Relaxed structures from a DFT study of the reaction Si-H* + AlCl3 → Si-AlCl2* + HCl (ligand exchange on a hydrogen-ended surface) on Si(100)-(2×1), with one H on each dimer atom

They can include metastable forms and reference structures, such as a clean host or a free molecule. Learned potentials proposed many of the starting structures, and made any amorphous part.

A slab (AlCl3H24Si56), relaxed in r2SCAN+rVV10 with the first 32 atoms held:
84
Lattice="10.8715 0 0 0 10.8715 0 0 0 25" pbc="T T F"
H 0.806 0.806 6.005
H 6.239 0.804 6
H 1.912 1.912 6.005
H 7.35 1.914 6
H 3.524 3.524 6.005
H 8.957 3.522 6
H 4.63 4.63 6.005
H 10.068 4.632 6
H 0.804 6.239 6
H 6.242 6.242 6.005
H 7.348 7.348 6.005
H 1.914 7.35 6
H 3.522 8.957 6
H 8.959 8.959 6.005
H 4.632 10.068 6
H 10.066 10.066 6.005
Si 0 0 6.928
Si 5.436 0 6.928
Si 2.718 2.718 6.928
Si 8.154 2.718 6.928
Si 0 5.436 6.928
Si 5.436 5.436 6.928
Si 2.718 8.154 6.928
Si 8.154 8.154 6.928
Si 4.077 1.359 8.287
Si 9.513 1.359 8.287
Si 1.359 4.077 8.287
Si 6.795 4.077 8.287
Si 4.077 6.795 8.287
Si 9.513 6.795 8.287
Si 1.359 9.513 8.287
Si 6.795 9.513 8.287
Si 8.13 0.024 9.644
Si 5.46 2.693 9.645
Si 10.847 2.74 9.643
Si 8.175 5.413 9.642
Si 2.697 5.456 9.643
Si 0.023 8.131 9.645
Si 5.413 8.179 9.643
Si 2.74 10.85 9.642
Si 1.36 1.362 10.916
Si 4.079 4.074 10.919
Si 6.792 6.793 10.916
Si 9.511 9.515 10.92
Si 6.796 1.358 11.089
Si 9.505 4.071 11.081
Si 1.36 6.793 11.08
Si 4.082 9.52 11.081
Si 0.001 0.002 12.234
Si 2.723 2.713 12.234
Si 5.441 5.43 12.235
Si 8.151 8.152 12.234
Si 5.43 0.012 12.494
Si 8.142 2.723 12.495
Si 10.869 5.426 12.471
Si 2.728 8.156 12.47
Si 9.607 1.314 13.733
Si 4.002 1.445 13.746
Si 1.431 3.998 13.711
Si 6.708 4.152 13.747
Si 4.155 6.723 13.711
Si 9.432 6.85 13.711
Si 6.839 9.418 13.732
Si 1.303 9.593 13.711
Si 8.716 10.307 14.82
Si 3.201 4.952 14.926
Si 10.409 8.615 14.916
Si 2.217 0.502 14.951
Si 0.531 2.213 14.96
Si 4.897 3.256 14.959
Si 7.651 5.937 14.953
Si 5.94 7.623 14.96
H 2.572 0.11 16.344
H 2.815 5.337 16.314
H 8.044 5.588 16.347
H 10.729 8.294 16.336
H 8.454 10.567 16.319
H 0.174 2.598 16.353
H 5.218 2.936 16.372
H 5.556 7.98 16.352
Cl 5.555 0.066 17.052
Cl 8.085 2.589 17.066
Al 7.519 0.624 17.549
Cl 8.402 10.596 19.209

A slab (AlCl3H24Si56), relaxed in r2SCAN+rVV10 with the first 32 atoms held:
84
Lattice="10.8715 0 0 0 10.8715 0 0 0 25" pbc="T T F"
H 0.806 0.806 6.006
H 6.239 0.804 6
H 1.912 1.912 6.006
H 7.35 1.914 6
H 3.524 3.524 6.006
H 8.957 3.522 6
H 4.63 4.63 6.006
H 10.068 4.632 6
H 0.804 6.239 6
H 6.242 6.242 6.006
H 7.348 7.348 6.006
H 1.914 7.35 6
H 3.522 8.957 6
H 8.959 8.959 6.006
H 4.632 10.068 6
H 10.066 10.066 6.006
Si 0 0 6.928
Si 5.436 0 6.928
Si 2.718 2.718 6.928
Si 8.154 2.718 6.928
Si 0 5.436 6.928
Si 5.436 5.436 6.928
Si 2.718 8.154 6.928
Si 8.154 8.154 6.928
Si 4.077 1.359 8.287
Si 9.513 1.359 8.287
Si 1.359 4.077 8.287
Si 6.795 4.077 8.287
Si 4.077 6.795 8.287
Si 9.513 6.795 8.287
Si 1.359 9.513 8.287
Si 6.795 9.513 8.287
Si 8.129 0.022 9.645
Si 5.458 2.692 9.643
Si 10.849 2.742 9.643
Si 8.176 5.417 9.643
Si 2.695 5.457 9.644
Si 0.021 8.13 9.645
Si 5.414 8.18 9.644
Si 2.744 10.849 9.642
Si 1.368 1.365 10.913
Si 4.075 4.071 10.916
Si 6.795 6.799 10.92
Si 9.507 9.509 10.921
Si 6.79 1.353 11.087
Si 9.512 4.081 11.079
Si 1.358 6.794 11.084
Si 4.081 9.518 11.085
Si 2.723 2.714 12.244
Si 5.437 5.431 12.222
Si 0.012 10.867 12.216
Si 8.151 8.154 12.251
Si 5.428 0.007 12.504
Si 8.142 2.727 12.472
Si 10.87 5.434 12.486
Si 2.724 8.154 12.475
Si 9.608 1.31 13.687
Si 1.433 4 13.726
Si 6.713 4.156 13.723
Si 4.155 6.713 13.706
Si 9.433 6.859 13.737
Si 1.297 9.595 13.714
Si 4 1.443 13.756
Si 6.834 9.416 13.753
Si 8.712 10.334 14.821
Si 0.506 2.212 14.95
Si 3.219 4.94 14.937
Si 10.404 8.637 14.94
Si 2.204 0.507 14.959
Si 4.926 3.246 14.958
Si 7.646 5.927 14.96
Si 5.928 7.609 14.968
H 8.443 10.865 16.243
H 0.094 2.584 16.334
H 2.841 5.335 16.326
H 8.024 5.527 16.345
H 5.495 7.948 16.347
H 2.545 0.116 16.356
H 5.309 2.917 16.358
H 10.761 8.322 16.35
Cl 5.542 0.007 17.091
Al 7.505 10.492 17.744
Cl 8.013 8.481 18.055
Cl 8.447 1.091 18.886

A slab (AlCl2H23Si56), relaxed in r2SCAN+rVV10 with the first 32 atoms held:
82
Lattice="10.8715 0 0 0 10.8715 0 0 0 25" pbc="T T F"
H 0.806 0.806 6.005
H 6.239 0.804 6
H 1.912 1.912 6.005
H 7.35 1.914 6
H 3.524 3.524 6.005
H 8.957 3.522 6
H 4.63 4.63 6.005
H 10.068 4.632 6
H 0.804 6.239 6
H 6.242 6.242 6.005
H 7.348 7.348 6.005
H 1.914 7.35 6
H 3.522 8.957 6
H 8.959 8.959 6.005
H 4.632 10.068 6
H 10.066 10.066 6.005
Si 0 0 6.928
Si 5.436 0 6.928
Si 2.718 2.718 6.928
Si 8.154 2.718 6.928
Si 0 5.436 6.928
Si 5.436 5.436 6.928
Si 2.718 8.154 6.928
Si 8.154 8.154 6.928
Si 4.077 1.359 8.287
Si 9.513 1.359 8.287
Si 1.359 4.077 8.287
Si 6.795 4.077 8.287
Si 4.077 6.795 8.287
Si 9.513 6.795 8.287
Si 1.359 9.513 8.287
Si 6.795 9.513 8.287
Si 8.13 0.024 9.644
Si 5.458 2.695 9.643
Si 10.848 2.742 9.643
Si 8.177 5.412 9.642
Si 2.695 5.459 9.645
Si 0.023 8.131 9.643
Si 5.413 8.176 9.644
Si 2.744 10.847 9.642
Si 1.363 1.36 10.912
Si 4.078 4.077 10.918
Si 6.793 6.79 10.917
Si 9.512 9.513 10.917
Si 6.794 1.361 11.085
Si 9.511 4.078 11.085
Si 1.357 6.795 11.085
Si 4.077 9.512 11.086
Si 0.004 0.003 12.225
Si 2.717 2.719 12.231
Si 5.437 5.432 12.238
Si 8.153 8.149 12.229
Si 5.435 0.003 12.487
Si 8.149 2.723 12.487
Si 10.868 5.437 12.486
Si 2.716 8.154 12.486
Si 9.597 1.289 13.71
Si 3.997 1.438 13.725
Si 1.435 4.002 13.723
Si 6.716 4.153 13.74
Si 4.153 6.719 13.724
Si 9.425 6.867 13.729
Si 6.869 9.428 13.718
Si 1.28 9.594 13.723
Si 2.208 0.51 14.943
Si 0.507 2.214 14.943
Si 4.918 3.228 14.949
Si 3.22 4.933 14.944
Si 10.361 8.659 14.939
Si 8.664 10.376 14.931
Si 7.641 5.943 14.961
Si 5.937 7.647 14.951
H 2.587 0.13 16.337
H 0.128 2.586 16.338
H 5.277 2.847 16.346
H 2.839 5.312 16.336
H 5.548 8.035 16.337
H 10.736 8.29 16.337
H 8.025 5.571 16.353
Al 8.036 0.155 17.161
Cl 8.031 2.173 17.723
Cl 7.46 9.618 18.592

A slab (AlCl2H23Si56), relaxed in r2SCAN+rVV10 with the first 32 atoms held:
82
Lattice="10.8715 0 0 0 10.8715 0 0 0 25" pbc="T T F"
H 0.806 0.806 6.005
H 6.239 0.804 6
H 1.912 1.912 6.005
H 7.35 1.914 6
H 3.524 3.524 6.005
H 8.957 3.522 6
H 4.63 4.63 6.005
H 10.068 4.632 6
H 0.804 6.239 6
H 6.242 6.242 6.005
H 7.348 7.348 6.005
H 1.914 7.35 6
H 3.522 8.957 6
H 8.959 8.959 6.005
H 4.632 10.068 6
H 10.066 10.066 6.005
Si 0 0 6.928
Si 5.436 0 6.928
Si 2.718 2.718 6.928
Si 8.154 2.718 6.928
Si 0 5.436 6.928
Si 5.436 5.436 6.928
Si 2.718 8.154 6.928
Si 8.154 8.154 6.928
Si 4.077 1.359 8.287
Si 9.513 1.359 8.287
Si 1.359 4.077 8.287
Si 6.795 4.077 8.287
Si 4.077 6.795 8.287
Si 9.513 6.795 8.287
Si 1.359 9.513 8.287
Si 6.795 9.513 8.287
Si 8.129 0.024 9.644
Si 5.458 2.697 9.645
Si 10.85 2.739 9.644
Si 8.179 5.405 9.639
Si 2.695 5.458 9.644
Si 0.025 8.132 9.643
Si 5.412 8.179 9.641
Si 2.738 10.851 9.646
Si 1.357 1.361 10.927
Si 4.074 4.076 10.923
Si 6.792 6.786 10.902
Si 9.515 9.515 10.915
Si 6.793 1.361 11.086
Si 9.512 4.07 11.085
Si 1.36 6.796 11.083
Si 4.079 9.519 11.083
Si 10.86 0.007 12.246
Si 2.724 2.712 12.244
Si 5.433 5.444 12.231
Si 8.162 8.133 12.207
Si 5.435 0.007 12.49
Si 8.146 2.72 12.494
Si 0.002 5.43 12.478
Si 2.717 8.164 12.48
Si 1.436 4.002 13.724
Si 6.712 4.165 13.725
Si 4.149 6.732 13.723
Si 9.438 6.863 13.713
Si 6.894 9.426 13.681
Si 1.286 9.6 13.723
Si 9.584 1.295 13.75
Si 4.007 1.441 13.753
Si 3.217 4.947 14.941
Si 7.654 5.945 14.945
Si 5.959 7.653 14.922
Si 10.377 8.645 14.928
Si 8.673 10.345 14.949
Si 2.211 0.509 14.961
Si 0.512 2.219 14.959
Si 4.922 3.254 14.952
H 2.835 5.327 16.333
H 8.026 5.573 16.341
H 5.616 8.071 16.321
H 10.756 8.262 16.318
H 2.572 0.122 16.355
H 0.135 2.604 16.353
H 5.301 2.935 16.355
Al 7.575 10.216 17.085
Cl 5.789 0.344 17.525
Cl 8.234 8.819 18.497

A slab (AlCl2H23Si56), relaxed in r2SCAN+rVV10 with the first 32 atoms held:
82
Lattice="10.8715 0 0 0 10.8715 0 0 0 25" pbc="T T F"
H 0.806 0.806 6.005
H 6.239 0.804 6
H 1.912 1.912 6.005
H 7.35 1.914 6
H 3.524 3.524 6.005
H 8.957 3.522 6
H 4.63 4.63 6.005
H 10.068 4.632 6
H 0.804 6.239 6
H 6.242 6.242 6.005
H 7.348 7.348 6.005
H 1.914 7.35 6
H 3.522 8.957 6
H 8.959 8.959 6.005
H 4.632 10.068 6
H 10.066 10.066 6.005
Si 0 0 6.928
Si 5.436 0 6.928
Si 2.718 2.718 6.928
Si 8.154 2.718 6.928
Si 0 5.436 6.928
Si 5.436 5.436 6.928
Si 2.718 8.154 6.928
Si 8.154 8.154 6.928
Si 4.077 1.359 8.287
Si 9.513 1.359 8.287
Si 1.359 4.077 8.287
Si 6.795 4.077 8.287
Si 4.077 6.795 8.287
Si 9.513 6.795 8.287
Si 1.359 9.513 8.287
Si 6.795 9.513 8.287
Si 8.131 0.023 9.647
Si 5.461 2.693 9.644
Si 10.849 2.741 9.64
Si 8.178 5.41 9.641
Si 2.693 5.46 9.645
Si 0.019 8.135 9.647
Si 5.413 8.177 9.64
Si 2.744 10.847 9.641
Si 1.364 1.362 10.909
Si 4.078 4.076 10.914
Si 6.792 6.79 10.909
Si 9.51 9.515 10.931
Si 6.796 1.358 11.091
Si 9.512 4.074 11.082
Si 1.355 6.799 11.085
Si 4.08 9.513 11.082
Si 0.005 0.014 12.233
Si 2.719 2.718 12.228
Si 5.435 5.434 12.228
Si 8.139 8.148 12.233
Si 5.432 0 12.491
Si 8.154 2.722 12.491
Si 10.87 5.432 12.482
Si 2.722 8.155 12.482
Si 9.609 1.302 13.731
Si 3.996 1.439 13.727
Si 1.439 4 13.719
Si 6.714 4.158 13.727
Si 4.153 6.715 13.719
Si 9.408 6.845 13.721
Si 6.851 9.416 13.731
Si 1.309 9.617 13.72
Si 10.329 8.697 14.833
Si 4.926 3.228 14.944
Si 3.222 4.931 14.941
Si 8.611 10.414 14.929
Si 2.215 0.526 14.97
Si 0.514 2.232 14.965
Si 7.628 5.939 14.97
Si 5.922 7.639 14.965
H 0.131 2.646 16.344
H 5.304 2.85 16.338
H 2.841 5.313 16.332
H 5.508 8.022 16.344
H 10.618 8.407 16.302
H 2.61 0.133 16.352
H 8.02 5.544 16.352
Al 9.11 9.915 17.208
Cl 10.609 0.09 18.231
Cl 8.063 8.415 18.23

A slab (AlCl2H23Si56), relaxed in r2SCAN+rVV10 with the first 32 atoms held:
82
Lattice="10.8715 0 0 0 10.8715 0 0 0 25" pbc="T T F"
H 0.806 0.806 6.006
H 6.239 0.804 6
H 1.912 1.912 6.006
H 7.35 1.914 6
H 3.524 3.524 6.006
H 8.957 3.522 6
H 4.63 4.63 6.006
H 10.068 4.632 6
H 0.804 6.239 6
H 6.242 6.242 6.006
H 7.348 7.348 6.006
H 1.914 7.35 6
H 3.522 8.957 6
H 8.959 8.959 6.006
H 4.632 10.068 6
H 10.066 10.066 6.006
Si 0 0 6.928
Si 5.436 0 6.928
Si 2.718 2.718 6.928
Si 8.154 2.718 6.928
Si 0 5.436 6.928
Si 5.436 5.436 6.928
Si 2.718 8.154 6.928
Si 8.154 8.154 6.928
Si 4.077 1.359 8.287
Si 9.513 1.359 8.287
Si 1.359 4.077 8.287
Si 6.795 4.077 8.287
Si 4.077 6.795 8.287
Si 9.513 6.795 8.287
Si 1.359 9.513 8.287
Si 6.795 9.513 8.287
Si 8.131 0.023 9.645
Si 5.459 2.695 9.643
Si 10.85 2.742 9.646
Si 8.177 5.411 9.642
Si 2.695 5.459 9.645
Si 0.023 8.13 9.644
Si 5.413 8.178 9.644
Si 2.741 10.848 9.644
Si 1.363 1.36 10.921
Si 4.077 4.075 10.921
Si 6.794 6.791 10.913
Si 9.512 9.513 10.919
Si 6.793 1.359 11.087
Si 9.512 4.076 11.086
Si 1.359 6.798 11.086
Si 4.077 9.515 11.087
Si 0.005 0 12.234
Si 2.722 2.717 12.242
Si 5.436 5.436 12.234
Si 8.151 8.149 12.229
Si 5.432 0.004 12.491
Si 8.15 2.718 12.489
Si 0 5.437 12.488
Si 2.716 8.157 12.489
Si 9.598 1.284 13.722
Si 4.003 1.437 13.745
Si 1.434 4.002 13.729
Si 6.716 4.157 13.728
Si 4.153 6.721 13.727
Si 9.433 6.873 13.729
Si 6.866 9.428 13.716
Si 1.286 9.599 13.735
Si 3.222 4.936 14.948
Si 7.644 5.945 14.948
Si 5.941 7.646 14.949
Si 10.365 8.666 14.946
Si 8.649 10.362 14.938
Si 2.211 0.513 14.967
Si 0.507 2.216 14.955
Si 4.926 3.236 14.956
H 0.116 2.601 16.343
H 2.845 5.316 16.342
H 8.021 5.567 16.343
H 5.569 8.021 16.344
H 10.735 8.295 16.345
H 2.58 0.131 16.361
H 5.307 2.883 16.353
Al 7.944 0.145 17.144
Cl 5.912 0.099 17.653
Cl 9.29 0.791 18.605

A slab (AlCl2H23Si56), relaxed in r2SCAN+rVV10 with the first 32 atoms held:
82
Lattice="10.8715 0 0 0 10.8715 0 0 0 25" pbc="T T F"
H 0.806 0.806 6.006
H 6.239 0.804 6
H 1.912 1.912 6.006
H 7.35 1.914 6
H 3.524 3.524 6.006
H 8.957 3.522 6
H 4.63 4.63 6.006
H 10.068 4.632 6
H 0.804 6.239 6
H 6.242 6.242 6.006
H 7.348 7.348 6.006
H 1.914 7.35 6
H 3.522 8.957 6
H 8.959 8.959 6.006
H 4.632 10.068 6
H 10.066 10.066 6.006
Si 0 0 6.928
Si 5.436 0 6.928
Si 2.718 2.718 6.928
Si 8.154 2.718 6.928
Si 0 5.436 6.928
Si 5.436 5.436 6.928
Si 2.718 8.154 6.928
Si 8.154 8.154 6.928
Si 4.077 1.359 8.287
Si 9.513 1.359 8.287
Si 1.359 4.077 8.287
Si 6.795 4.077 8.287
Si 4.077 6.795 8.287
Si 9.513 6.795 8.287
Si 1.359 9.513 8.287
Si 6.795 9.513 8.287
Si 8.13 0.024 9.644
Si 5.459 2.695 9.644
Si 10.849 2.741 9.645
Si 8.178 5.41 9.642
Si 2.695 5.459 9.645
Si 0.023 8.131 9.644
Si 5.412 8.178 9.644
Si 2.742 10.848 9.643
Si 1.364 1.361 10.917
Si 4.076 4.075 10.918
Si 6.794 6.791 10.912
Si 9.513 9.514 10.918
Si 6.793 1.359 11.085
Si 9.513 4.077 11.086
Si 1.358 6.797 11.085
Si 4.076 9.515 11.085
Si 0.005 0.001 12.23
Si 2.722 2.716 12.238
Si 5.435 5.437 12.23
Si 8.151 8.15 12.226
Si 5.431 0.004 12.488
Si 8.151 2.719 12.486
Si 0 5.439 12.486
Si 2.716 8.157 12.487
Si 9.597 1.286 13.719
Si 4.001 1.438 13.74
Si 1.435 4.001 13.724
Si 6.716 4.157 13.724
Si 4.152 6.719 13.723
Si 9.431 6.875 13.725
Si 6.865 9.429 13.711
Si 1.285 9.6 13.73
Si 4.927 3.235 14.949
Si 3.221 4.934 14.944
Si 7.644 5.945 14.944
Si 5.94 7.647 14.943
Si 10.365 8.666 14.943
Si 8.648 10.364 14.933
Si 2.21 0.513 14.961
Si 0.507 2.217 14.951
H 0.119 2.608 16.338
H 5.309 2.876 16.346
H 2.842 5.315 16.337
H 8.023 5.567 16.338
H 5.566 8.023 16.337
H 10.735 8.29 16.339
H 2.581 0.13 16.354
Al 7.974 0.142 17.151
Cl 5.954 0.098 17.703
Cl 9.352 0.801 18.577
